Relaxed structures from a DFT study of interstitial H in amorphous In-Ga-Zn oxide (In:Ga:Zn = 2:1:2)

They can include metastable forms and reference structures, such as a clean host or a free molecule. Learned potentials proposed many of the starting structures, and made any amorphous part.

A periodic cell (Ga14HIn28O91Zn28, charge -1), relaxed in HSE06:
162
Lattice="12.7405 0 0 0 12.7405 0 0 0 12.7405" pbc="T T T"
O 5.973 7.234 0.057
Ga 3.248 1.41 0.306
Ga 8.064 11.655 0.298
O 2.213 12.577 0.351
O 1.28 9.591 0.514
O 11.882 11.929 0.642
In 1.641 4.786 0.682
In 10.963 5.292 0.722
O 12.577 3.638 0.762
O 3.034 3.181 1.023
O 0.387 6.455 1.043
O 9.687 7.149 1.043
Zn 4.257 7.691 0.958
Ga 8.373 2.497 1.22
O 10.155 1.812 1.346
In 7.679 6.437 1.27
O 7.841 0.424 1.372
In 4.833 4.245 1.43
O 3.432 5.945 1.433
O 9.37 10.828 1.367
O 9.024 4.359 1.671
In 5.839 0.626 1.872
O 6.491 2.684 1.91
In 0.163 10.631 1.963
O 7.558 8.466 2.119
O 3.771 1.012 2.228
In 9.595 8.902 2.211
In 10.122 12.705 2.248
O 6.36 5.373 2.428
O 11.729 8.899 2.459
O 4.449 8.605 2.657
In 12.561 3.375 2.847
O 11.389 5.187 2.798
Zn 12.657 7.002 2.866
O 5.331 11.586 2.948
Zn 3.328 12.013 2.969
O 1.667 4.34 3.096
O 0.898 1.632 3.214
In 6.207 9.427 3.335
O 1.86 10.763 3.26
O 11.609 11.688 3.34
In 2.783 2.466 3.437
Ga 6.652 3.823 3.444
Ga 9.787 4.161 3.395
In 2.993 5.879 3.489
Zn 2.819 9.057 3.506
O 4.531 3.679 3.584
O 1.722 7.487 3.68
O 8.29 3.025 3.853
O 10.986 2.791 4.038
O 9.03 0.072 4.054
Zn 12.642 0.323 4.086
O 9.551 9.147 4.349
Zn 11.526 9.209 4.484
O 9.478 5.491 4.717
Zn 8.96 11.027 4.686
O 12.14 7.275 4.753
O 6.994 10.653 4.854
O 3.388 12.423 4.915
O 6.053 1.393 5.135
O 6.569 7.965 5.051
O 6.496 4.364 5.234
In 5.435 12.112 5.185
In 8.187 1.445 5.31
O 3.779 5.957 5.321
Ga 11.032 6.087 5.528
Zn 1.09 7.909 5.608
O 2.896 9.235 5.625
In 1.917 11.101 5.563
O 2.852 2.501 5.651
O 0.13 9.826 5.718
In 4.875 3.029 5.775
Zn 11.151 2.895 5.926
In 5.744 6.215 5.948
In 8.526 7.96 5.875
O 0.378 12.626 5.859
Zn 8.325 4.523 5.989
O 11.863 4.718 6.356
O 9.957 11.24 6.396
O 9.251 2.85 6.53
Zn 6.126 9.355 6.505
O 10.283 7.307 6.701
In 1.637 1.286 6.865
Zn 2.909 5.337 6.915
O 7.695 6.177 6.933
O 5.182 10.92 6.898
O 7.589 0.083 7.074
In 11.882 11.112 7.089
O 12.474 2.344 7.227
O 4.774 4.522 7.319
O 1.928 7.165 7.297
O 4.987 7.722 7.329
Ga 3.233 8.462 7.258
O 7.916 9.401 7.36
Ga 8.479 11.212 7.449
O 2.188 11.874 7.578
Ga 0.007 4.22 7.897
O 6.873 2.742 7.968
O 4.662 0.68 8.239
O 1.791 4.54 8.2
Ga 6.457 0.948 8.302
Zn 8.815 2.912 8.459
In 11.156 7.683 8.487
O 11.975 9.501 8.498
In 4.008 11.373 8.497
O 12.075 12.31 8.732
Ga 5.801 4.041 8.798
Zn 8.28 6.101 8.795
O 3.303 9.417 8.807
O 12.283 6.024 8.91
O 1.695 1.45 8.963
Ga 5.252 7.327 9.115
In 11.691 1.507 9.171
O 8.713 11.142 9.242
Zn 1.228 12.274 9.248
O 9.622 1.405 9.376
O 9.335 4.566 9.424
O 6.316 5.802 9.413
In 1.599 6.211 9.539
O 9.322 7.619 9.504
Zn 3.546 1.523 9.621
O 12.259 3.497 9.57
Zn 8.099 9.274 9.559
O 4.794 3.05 9.945
O 3.688 6.727 9.881
O 6.18 8.686 9.891
Ga 8.719 0.004 10.146
O 6.911 0.509 10.073
Zn 12.717 9.77 10.205
H 7.187 3.774 10.265
Zn 11.2 4.976 10.325
Zn 3.125 8.504 10.525
O 1.192 8.041 10.618
O 3.938 11.737 10.573
Zn 1.058 2.81 10.668
O 1.05 11.229 10.835
Zn 3.569 3.987 11.178
Ga 8.631 4.111 11.228
O 12.387 1.439 11.267
O 1.81 4.798 11.255
Zn 5.564 12.419 11.298
O 2.74 2.091 11.357
Zn 6.233 5.834 11.43
Zn 6.083 2.586 11.555
In 9.634 7.663 11.643
O 8.302 9.225 11.646
O 11.329 9.232 11.643
O 11.365 6.471 11.677
O 9.296 12.201 11.777
O 10.384 3.947 11.87
O 8.165 5.837 11.894
In 6.226 9.134 11.945
In 2.692 10.802 12.125
O 7.918 2.675 12.188
O 5.227 4.365 12.167
O 3.997 9.114 12.176
Zn 0.44 12.692 12.177
Zn 10.649 10.887 12.302
In 0.145 7.986 12.448
O 5.107 1.123 12.591
Zn 11.275 2.334 12.575
O 6.392 11.133 12.55

A periodic cell (Ga14HIn28O91Zn28, charge -1), relaxed in r2SCAN:
162
Lattice="12.7405 0 0 0 12.7405 0 0 0 12.7405" pbc="T T T"
O 5.996 7.214 0.048
Ga 8.084 11.703 0.192
Ga 3.269 1.427 0.313
O 2.259 12.573 0.363
O 11.883 11.99 0.608
In 1.633 4.805 0.658
O 12.592 3.688 0.849
In 10.997 5.382 0.776
Zn 4.232 7.599 0.755
O 1.425 9.576 0.774
Ga 8.351 2.59 1.099
O 3.014 3.178 1.068
O 0.343 6.476 1.078
O 9.655 7.245 1.074
O 7.886 0.538 1.201
O 10.134 1.948 1.256
O 3.391 5.918 1.282
In 7.685 6.447 1.321
O 9.368 10.921 1.319
In 4.838 4.267 1.419
O 9.007 4.45 1.641
In 5.895 0.701 1.818
O 6.527 2.761 1.815
O 7.385 8.559 2.048
In 0.05 10.747 2.028
In 10.089 0.104 2.173
O 3.796 1.039 2.228
In 9.452 9.016 2.218
O 6.317 5.411 2.46
O 11.642 8.974 2.464
O 4.155 8.243 2.583
Zn 2.431 9.142 2.552
O 5.414 11.643 2.801
Zn 3.394 12.013 2.85
O 11.346 5.273 2.866
Zn 12.538 7.049 2.893
In 12.607 3.533 2.96
O 1.73 4.52 3.129
O 0.902 1.737 3.229
In 2.788 2.602 3.317
O 1.871 10.902 3.25
O 11.554 11.856 3.35
Ga 9.739 4.168 3.407
In 3.011 6.25 3.37
Ga 6.634 3.834 3.466
O 1.567 7.71 3.524
In 5.912 9 3.465
O 4.625 3.605 3.579
O 8.27 3.024 3.823
O 9.043 0.18 3.975
O 10.982 2.814 4.022
Zn 12.636 0.446 4.129
O 9.464 9.212 4.35
Zn 11.41 9.166 4.514
O 9.435 5.479 4.741
Zn 9.245 11.171 4.674
O 12.127 7.281 4.821
O 6.709 7.599 4.82
In 5.666 11.993 4.903
O 3.518 12.405 4.907
O 6.076 1.341 5.074
O 5.089 9.979 5.067
H 3.344 0.611 5.159
O 6.482 4.327 5.287
O 3.687 5.996 5.257
In 8.2 1.456 5.355
O 2.933 2.179 5.545
Zn 1.074 8.047 5.505
In 1.931 11.038 5.529
O 7.456 11.201 5.547
Ga 10.976 6.091 5.552
O 0.025 9.901 5.619
In 4.882 2.951 5.754
O 0.47 12.627 5.842
Zn 11.142 2.893 5.918
In 8.401 8.001 5.933
O 2.628 9.14 5.887
In 5.662 6.205 5.959
Zn 8.283 4.571 6.064
O 11.855 4.719 6.348
O 9.273 2.929 6.533
O 9.992 11.254 6.487
O 10.203 7.324 6.706
Zn 2.794 5.368 6.836
Zn 5.852 9.65 6.82
In 1.619 1.281 6.965
O 7.612 6.17 7.022
In 11.901 11.104 7.12
O 12.456 2.316 7.225
O 4.639 4.515 7.247
O 7.813 0.447 7.291
Ga 8.294 11.295 7.253
O 4.929 7.731 7.4
O 7.711 9.331 7.414
O 1.914 7.064 7.519
Ga 3.121 8.445 7.472
O 2.385 11.894 7.526
Ga 12.721 4.204 7.896
O 4.697 0.824 8.112
O 6.94 2.939 8.109
O 1.784 4.433 8.151
Ga 6.471 1.132 8.345
In 4.318 11.302 8.326
Zn 8.904 2.879 8.453
In 11.148 7.68 8.469
O 12.095 9.444 8.48
Ga 5.657 4.101 8.708
Zn 8.267 6.131 8.825
O 12.245 12.243 8.782
O 12.263 5.999 8.922
O 1.698 1.395 9.049
O 3.19 9.478 8.972
O 8.525 11.18 9.101
In 11.776 1.437 9.211
Ga 5.278 7.276 9.162
Zn 1.435 12.113 9.222
O 9.713 1.429 9.424
O 9.199 4.537 9.51
O 6.318 5.698 9.472
In 1.623 6.188 9.522
O 9.321 7.647 9.517
Zn 8.056 9.305 9.474
O 12.251 3.479 9.576
Zn 3.598 1.35 9.687
O 4.846 3.041 9.942
Ga 8.706 0.013 10.02
O 3.741 6.673 10.002
O 6.241 8.569 9.989
O 6.922 0.68 10.133
Zn 0.077 9.717 10.184
Zn 11.338 5.011 10.392
O 3.918 11.948 10.428
Zn 1.127 2.795 10.603
Zn 3.148 8.461 10.597
O 1.222 8.01 10.718
O 1.107 11.183 10.889
Zn 3.589 4.008 11.129
O 1.798 4.765 11.218
Zn 5.59 12.441 11.225
O 12.469 1.462 11.307
Ga 8.815 4.26 11.314
O 2.801 2.112 11.364
Zn 6.045 2.538 11.511
Zn 6.233 5.836 11.451
In 9.66 7.752 11.649
O 8.377 9.354 11.649
O 11.37 6.539 11.7
O 11.407 9.297 11.663
O 9.321 12.221 11.66
O 10.52 4.011 11.917
O 8.184 5.914 11.89
O 7.87 2.883 12.023
In 6.327 9.143 12.02
O 5.235 4.35 12.145
In 2.819 10.87 12.061
O 4.059 9.166 12.194
Zn 10.657 10.945 12.241
Zn 0.495 12.687 12.158
In 0.161 8.053 12.533
O 6.392 11.187 12.481
O 5.116 1.128 12.57
Zn 11.401 2.375 12.607

A periodic cell (Ga14HIn28O91Zn28, charge -1), relaxed in HSE06:
162
Lattice="12.7405 0 0 0 12.7405 0 0 0 12.7405" pbc="T T T"
O 5.998 7.244 0.04
Ga 8.068 11.703 0.21
Ga 3.26 1.437 0.306
O 2.271 12.57 0.335
In 1.632 4.816 0.648
O 11.896 11.949 0.584
In 10.998 5.383 0.778
Zn 4.233 7.608 0.753
O 1.408 9.56 0.781
O 12.598 3.701 0.856
Ga 8.36 2.584 1.099
O 3.013 3.2 1.051
O 0.354 6.484 1.07
O 9.648 7.248 1.075
O 7.866 0.529 1.215
O 10.125 1.908 1.247
O 3.388 5.923 1.295
In 7.686 6.456 1.31
O 9.349 10.908 1.335
In 4.829 4.276 1.426
O 9.023 4.43 1.649
In 5.876 0.738 1.812
O 6.54 2.763 1.816
In 0.043 10.735 2.018
O 7.404 8.518 2.093
In 10.064 0.091 2.189
O 3.767 1.065 2.211
In 9.452 9.006 2.237
O 6.331 5.402 2.435
O 11.63 8.98 2.487
O 4.149 8.242 2.581
Zn 2.417 9.142 2.565
O 5.403 11.714 2.792
O 11.354 5.287 2.852
Zn 12.536 7.056 2.895
Zn 3.387 12.037 2.851
In 12.614 3.555 2.957
O 1.735 4.523 3.138
O 0.903 1.77 3.236
O 1.862 10.912 3.242
In 2.784 2.615 3.314
O 11.568 11.88 3.311
Ga 9.746 4.167 3.409
In 2.997 6.251 3.371
Ga 6.643 3.84 3.456
O 1.567 7.704 3.54
In 5.917 8.905 3.48
O 4.631 3.588 3.561
O 8.27 3.034 3.847
O 9.059 0.187 3.999
O 11.001 2.846 4.023
Zn 12.653 0.449 4.11
O 9.455 9.216 4.363
Zn 11.408 9.152 4.533
O 9.453 5.471 4.744
Zn 9.225 11.171 4.701
O 12.13 7.28 4.833
O 6.731 7.544 4.831
In 5.668 11.986 4.877
O 3.525 12.394 4.909
O 5.154 9.963 5.027
O 6.077 1.335 5.105
H 3.356 0.594 5.164
O 3.706 5.979 5.236
O 6.469 4.324 5.275
In 8.191 1.45 5.367
O 2.942 2.169 5.543
Zn 1.081 8.051 5.526
In 1.92 11.048 5.528
Ga 10.98 6.093 5.561
O 0.02 9.908 5.642
O 7.448 11.254 5.581
In 4.88 2.947 5.731
O 0.48 12.632 5.826
Zn 11.133 2.911 5.926
In 8.397 7.986 5.95
O 2.637 9.169 5.879
Zn 8.279 4.559 6.041
In 5.665 6.186 5.97
O 11.848 4.728 6.372
O 9.267 2.919 6.536
O 9.996 11.266 6.501
O 10.202 7.326 6.707
Zn 2.807 5.385 6.834
Zn 5.865 9.692 6.823
In 1.615 1.276 6.954
O 7.615 6.149 7.028
In 11.891 11.094 7.132
O 12.467 2.321 7.223
O 4.643 4.493 7.237
O 7.838 0.469 7.317
Ga 8.303 11.317 7.268
O 4.923 7.714 7.386
O 7.728 9.333 7.398
O 1.917 7.085 7.491
Ga 3.133 8.461 7.456
O 2.391 11.909 7.513
Ga 12.728 4.199 7.899
O 4.713 0.822 8.128
O 6.942 2.939 8.133
O 1.779 4.467 8.153
In 4.318 11.313 8.308
Ga 6.479 1.133 8.354
Zn 8.905 2.857 8.461
In 11.136 7.673 8.47
O 12.049 9.445 8.497
Ga 5.653 4.096 8.706
Zn 8.262 6.105 8.835
O 12.261 12.262 8.754
O 12.261 6.014 8.933
O 1.708 1.405 9.03
O 3.182 9.484 8.956
Ga 5.267 7.271 9.144
O 8.524 11.177 9.106
In 11.783 1.439 9.211
Zn 1.443 12.123 9.208
O 9.73 1.41 9.433
O 9.195 4.521 9.53
O 6.3 5.697 9.473
In 1.616 6.197 9.509
O 9.325 7.625 9.521
Zn 8.063 9.292 9.461
O 12.249 3.478 9.569
Zn 3.602 1.367 9.676
Ga 8.707 0.005 10.028
O 4.848 3.056 9.952
O 3.724 6.682 9.974
O 6.23 8.564 9.964
O 6.931 0.672 10.135
Zn 0.069 9.704 10.191
Zn 11.334 5.008 10.393
O 3.931 11.942 10.42
Zn 1.127 2.796 10.601
Zn 3.133 8.464 10.575
O 1.21 8 10.715
O 1.119 11.172 10.868
Zn 3.585 4.008 11.145
O 1.798 4.778 11.219
Zn 5.597 12.445 11.227
O 12.473 1.461 11.303
Ga 8.82 4.256 11.332
O 2.799 2.117 11.36
Zn 6.04 2.555 11.526
Zn 6.23 5.843 11.457
O 8.363 9.315 11.635
O 11.356 6.531 11.716
In 9.66 7.743 11.652
O 11.404 9.277 11.672
O 9.298 12.192 11.667
O 10.523 4.011 11.93
O 8.176 5.903 11.905
O 7.87 2.885 12.033
In 6.312 9.147 11.97
In 2.83 10.887 12.031
Zn 0.492 12.669 12.144
O 5.231 4.364 12.161
O 4.039 9.177 12.173
Zn 10.637 10.923 12.255
In 0.164 8.047 12.527
O 6.395 11.167 12.466
O 5.109 1.135 12.569
Zn 11.408 2.377 12.617

A periodic cell (Ga14In28O91Zn28), relaxed in r2SCAN:
161
Lattice="12.7405 0 0 0 12.7405 0 0 0 12.7405" pbc="T T T"
O 6.025 7.204 0.058
Ga 8.126 11.647 0.213
Ga 3.292 1.407 0.33
O 2.242 12.591 0.404
O 11.918 11.987 0.6
In 1.665 4.78 0.705
In 11.023 5.356 0.788
Zn 4.276 7.595 0.805
O 1.418 9.559 0.768
O 12.613 3.658 0.863
Ga 8.377 2.579 1.096
O 3.053 3.147 1.072
O 0.367 6.465 1.068
O 9.657 7.236 1.102
O 7.904 0.493 1.215
O 10.145 1.916 1.263
O 3.443 5.907 1.315
In 7.687 6.468 1.335
O 9.413 10.907 1.349
In 4.869 4.233 1.422
O 9.04 4.426 1.659
O 6.574 2.716 1.836
In 5.928 0.622 1.856
In 0.033 10.753 2.036
O 7.364 8.597 2.11
In 10.042 0.104 2.237
In 9.441 9.008 2.236
O 3.861 1.013 2.256
O 6.351 5.395 2.461
O 11.634 8.982 2.472
O 4.183 8.324 2.597
Zn 2.432 9.144 2.557
O 11.387 5.254 2.878
Zn 12.534 7.062 2.869
O 5.447 11.569 2.943
In 12.641 3.503 2.976
Zn 3.332 12.096 3.029
O 1.765 4.491 3.094
O 1.839 10.885 3.237
O 0.942 1.713 3.279
In 2.829 2.556 3.399
Ga 6.684 3.816 3.448
Ga 9.776 4.164 3.416
In 3.017 6.222 3.388
In 5.853 9.27 3.441
O 11.534 11.87 3.363
O 1.579 7.688 3.496
O 4.67 3.584 3.563
O 8.31 3.024 3.878
O 8.923 0.123 4.006
O 11.003 2.795 4.033
Zn 12.655 0.415 4.143
O 9.455 9.209 4.378
Zn 11.41 9.233 4.494
O 9.481 5.509 4.745
Zn 9.085 11.128 4.721
O 12.113 7.319 4.794
O 6.666 7.874 4.965
O 3.379 12.522 4.993
In 5.46 12.092 5.071
O 6.071 1.383 5.214
O 4.92 10.05 5.214
O 6.527 4.371 5.254
O 3.727 5.993 5.262
In 8.201 1.457 5.403
Zn 1.036 8.087 5.444
In 1.976 11.044 5.519
O 2.841 2.617 5.643
Ga 11.06 6.061 5.555
O 0.028 9.942 5.596
In 4.885 3.034 5.718
O 7.286 11.17 5.676
Zn 11.187 2.877 5.928
In 5.717 6.213 5.913
In 8.547 7.907 5.923
O 2.575 9.1 5.896
O 0.456 12.629 5.881
Zn 8.333 4.55 6.042
O 11.971 4.695 6.311
Zn 6.155 9.32 6.435
O 9.973 11.231 6.48
O 9.31 2.926 6.558
In 1.699 1.308 6.823
Zn 2.833 5.264 6.831
O 10.291 7.23 6.772
O 7.67 6.16 6.989
In 11.91 11.138 7.099
O 12.487 2.304 7.242
O 7.872 0.426 7.329
O 4.712 4.551 7.254
Ga 8.312 11.264 7.296
O 5.04 7.683 7.366
Ga 3.239 8.336 7.363
O 7.823 9.268 7.429
O 2.035 6.997 7.574
O 2.236 11.748 7.612
Ga 0.047 4.187 7.895
O 6.913 2.872 8.109
O 4.799 0.47 8.234
O 1.839 4.397 8.214
Ga 6.532 1.067 8.396
Zn 8.886 2.89 8.462
In 11.223 7.685 8.516
O 12.119 9.477 8.472
In 3.96 11.334 8.644
Ga 5.694 4.105 8.717
Zn 8.32 6.139 8.807
O 12.101 12.267 8.815
O 1.811 1.393 8.937
O 12.328 5.996 8.94
O 3.577 9.349 8.885
O 8.434 11.18 9.148
In 11.713 1.49 9.193
Ga 5.332 7.287 9.157
Zn 1.249 12.257 9.261
O 9.669 1.454 9.475
O 9.207 4.533 9.509
O 6.371 5.693 9.472
In 1.698 6.164 9.539
O 9.372 7.641 9.538
Zn 8.108 9.274 9.502
O 12.281 3.485 9.578
Zn 3.622 1.431 9.661
O 4.859 3.003 9.915
O 3.818 6.674 10.031
O 6.288 8.58 9.996
Ga 8.719 0.004 10.067
O 6.93 0.677 10.203
Zn 0.061 9.765 10.191
Zn 11.383 5.016 10.402
Zn 1.142 2.809 10.609
Zn 3.213 8.446 10.615
O 1.287 8.052 10.679
O 3.948 11.83 10.657
O 1.139 11.198 10.878
Zn 3.614 3.979 11.167
O 12.489 1.466 11.275
Ga 8.845 4.26 11.318
O 1.836 4.761 11.253
Zn 5.632 12.425 11.322
O 2.808 2.084 11.358
Zn 6.083 2.505 11.524
Zn 6.259 5.826 11.456
O 11.392 6.533 11.713
In 9.673 7.737 11.676
O 8.398 9.35 11.697
O 11.434 9.282 11.654
O 9.35 12.189 11.681
O 10.552 4.001 11.914
O 8.211 5.91 11.903
O 7.902 2.879 12.027
In 6.338 9.136 12.034
O 5.274 4.318 12.137
O 4.069 9.144 12.223
In 2.756 10.815 12.205
Zn 0.516 12.719 12.173
Zn 10.702 10.931 12.262
In 0.197 8.018 12.489
O 5.14 1.125 12.607
Zn 11.42 2.353 12.615
O 6.411 11.158 12.571
